Relaxed structures: Cs2NaMnH6

One point defect at a time was put into Cs2NaMnH6: H vacancy; Cs vacancy. The perfect cell has 30 atoms. Its lattice was held, and the atoms relaxed.

Cs2NaMnH6 (P-3m1), spin-polarized, relaxed in r2SCAN (our DFT code):
{"group": "P-3m1", "cell": {"a": 6.273, "c": 5.558}, "sites": [["Cs", "2d", "1/3", "2/3", 0.7117], ["H", "6i", 0.1269, 0.2537, 0.3275], ["Mn", "1b", 0, 0, 0.5], ["Na", "1a", 0, 0, 0]]}

Cs2NaMnH6 (P-3m1), spin-polarized, relaxed in PBEsol (our DFT code):
{"group": "P-3m1", "cell": {"a": 6.179, "c": 5.608}, "sites": [["Cs", "2d", "1/3", "2/3", 0.6992], ["H", "6i", 0.1276, 0.2551, 0.3291], ["Mn", "1b", 0, 0, 0.5], ["Na", "1a", 0, 0, 0]]}

Cs2NaMnH6 (P-3m1), spin-polarized, relaxed in GAM (VASP) (doubtful):
{"group": "P-3m1", "cell": {"a": 6.504, "c": 5.749}, "sites": [["Cs", "2d", "1/3", "2/3", 0.7107], ["H", "6i", 0.1289, 0.2577, 0.3143], ["Mn", "1b", 0, 0, 0.5], ["Na", "1a", 0, 0, 0]]}

A neutral H vacancy in Cs2NaMnH6 (P-3m1), 30-atom cell, spin-polarized, relaxed in r2SCAN (our DFT code):
29
Lattice="6.2734 0 5.5577 -3.1367 5.4329 5.5577 -3.1367 -5.4329 5.5577" pbc="T T T"
Mn 0.006 0.036 2.809
H -1.17 -0.674 3.774
H 1.209 -0.651 3.756
H 0 1.426 3.757
Na 0.028 0.029 5.565
Na 6.139 0.067 5.638
Cs -3.081 -1.833 6.969
Cs 3.177 -1.804 7.156
H 0.001 -1.398 7.341
Cs 0.004 3.587 7.255
H -1.949 -4.721 7.389
H -1.189 0.677 7.366
H 1.194 0.665 7.385
H 5.06 0.72 7.443
H -3.12 4.091 7.415
Mn -0.008 -0.035 8.318
H -1.223 -0.721 9.255
H 1.19 -0.733 9.265
H 0 1.333 9.285
H 3.281 -3.997 9.51
Cs 3.089 1.724 9.538
Cs -3.06 1.868 9.536
H 1.953 4.607 9.504
Cs -0.04 -3.588 9.553
Na 0.026 -0.059 11.065
H -1.392 0.799 12.706
H 1.335 0.707 12.831
H 0.041 -1.52 12.854
Mn -0.153 0.094 13.797

A neutral H vacancy in Cs2NaMnH6 (P-3m1), 30-atom cell, spin-polarized, relaxed in PBEsol (our DFT code):
29
Lattice="6.1792 0 5.6079 -3.0896 5.3514 5.6079 -3.0896 -5.3514 5.6079" pbc="T T T"
Mn -0.001 0.02 2.804
H -1.164 -0.672 3.781
H 1.186 -0.661 3.757
H -0.008 1.391 3.76
Na 0.025 0.033 5.609
Na 6.098 0.03 5.64
Cs -3.039 -1.802 7.224
Cs 3.101 -1.795 7.308
Cs 0.006 3.56 7.337
H -1.909 -4.656 7.445
H -0.001 -1.366 7.429
H -1.181 0.676 7.454
H 1.18 0.672 7.464
H 4.974 0.701 7.477
H -3.092 3.994 7.472
Mn -0.005 -0.017 8.411
H -1.21 -0.698 9.347
H 3.216 -4.014 9.422
H 1.182 -0.707 9.363
H 0.006 1.35 9.369
H 1.983 4.584 9.419
Cs -0.017 -3.559 9.501
Cs 3.064 1.708 9.532
Cs -3.021 1.838 9.563
Na -0.013 -0.027 11.199
H -1.319 0.757 12.917
H 0.034 -1.376 13.108
H 1.206 0.657 13.105
Mn -0.106 0.061 13.963

A neutral H vacancy in Cs2NaMnH6 (P-3m1), 30-atom cell, spin-polarized, relaxed in GAM (VASP) (doubtful):
29
Lattice="6.5038 0 5.749 -3.2519 5.6324 5.749 -3.2519 -5.6324 5.749" pbc="T T T"
Mn -0.001 0.014 2.89
H -1.281 -0.734 3.986
H -0.026 1.526 3.971
H 1.389 -0.765 4.089
Na 0.058 0.042 5.744
Na 6.372 0.065 5.813
Cs -3.226 -1.927 7.318
Cs 3.276 -1.834 7.351
H -1.983 -4.89 7.522
H -0.055 -1.45 7.549
H 1.251 0.75 7.542
H 5.105 0.812 7.452
Cs -0.005 3.761 7.543
H -3.236 4.158 7.531
H -1.255 0.69 7.608
Mn -0.041 -0.034 8.619
H 1.187 -0.762 9.638
H -1.357 -0.775 9.728
H -0.008 1.398 9.688
Cs 3.241 1.783 9.725
H 3.491 -4.264 9.778
H 2.244 4.775 9.759
Cs -0.071 -3.769 9.88
Cs -3.183 1.981 9.927
Na -0.057 -0.035 11.471
H -1.38 0.829 13.202
H 0.077 -1.433 13.319
H 1.325 0.702 13.307
Mn -0.089 0.103 14.274

A neutral Cs vacancy in Cs2NaMnH6 (P-3m1), 30-atom cell, spin-polarized, relaxed in r2SCAN (our DFT code):
{"group": "R3", "cell": {"a": 10.866, "c": 16.673}, "sites": [["Cs", "3a", 0, 0, 0.5805], ["Cs", "3a", 0, 0, 0.9096], ["Cs", "9b", 0.0202, 0.3498, 0.7675], ["H", "9b", 0, 0.5325, 0.2294], ["H", "9b", 0.0037, 0.7742, 0.1053], ["H", "9b", 0.0123, 0.5537, 0.5539], ["H", "9b", 0.0171, 0.8126, 0.446], ["H", "9b", 0.1285, 0.7812, 0.2189], ["H", "9b", 0.1415, 0.6849, 0.4411], ["Mn", "9b", 0.001, 0.6518, 0.1657], ["Na", "9b", 0.0095, 0.6996, 0.3311]]}

A neutral Cs vacancy in Cs2NaMnH6 (P-3m1), 30-atom cell, spin-polarized, relaxed in PBEsol (our DFT code):
{"group": "R3", "cell": {"a": 10.703, "c": 16.824}, "sites": [["Cs", "3a", 0, 0, 0.5767], ["Cs", "3a", 0, 0, 0.9048], ["Cs", "9b", 0.0215, 0.3511, 0.7721], ["H", "9b", 0.0006, 0.5296, 0.2289], ["H", "9b", 0.0038, 0.7744, 0.1067], ["H", "9b", 0.0144, 0.5549, 0.5535], ["H", "9b", 0.017, 0.8147, 0.4458], ["H", "9b", 0.1293, 0.7802, 0.218], ["H", "9b", 0.1434, 0.6847, 0.4408], ["Mn", "9b", 0.0008, 0.6493, 0.1654], ["Na", "9b", 0.0099, 0.6991, 0.3308]]}

A neutral Cs vacancy in Cs2NaMnH6 (P-3m1), 30-atom cell, spin-polarized, relaxed in GAM (VASP) (doubtful):
{"group": "R3", "cell": {"a": 11.265, "c": 17.247}, "sites": [["Cs", "3a", 0, 0, 0.5828], ["Cs", "3a", 0, 0, 0.9076], ["Cs", "9b", 0.025, 0.3535, 0.7721], ["H", "9b", 0.0005, 0.5319, 0.2292], ["H", "9b", 0.0063, 0.7711, 0.0997], ["H", "9b", 0.0144, 0.5562, 0.5573], ["H", "9b", 0.0197, 0.8169, 0.4446], ["H", "9b", 0.1325, 0.7819, 0.2224], ["H", "9b", 0.1442, 0.6897, 0.4374], ["Mn", "9b", 0.0022, 0.6515, 0.1654], ["Na", "9b", 0.0129, 0.7112, 0.3308]]}
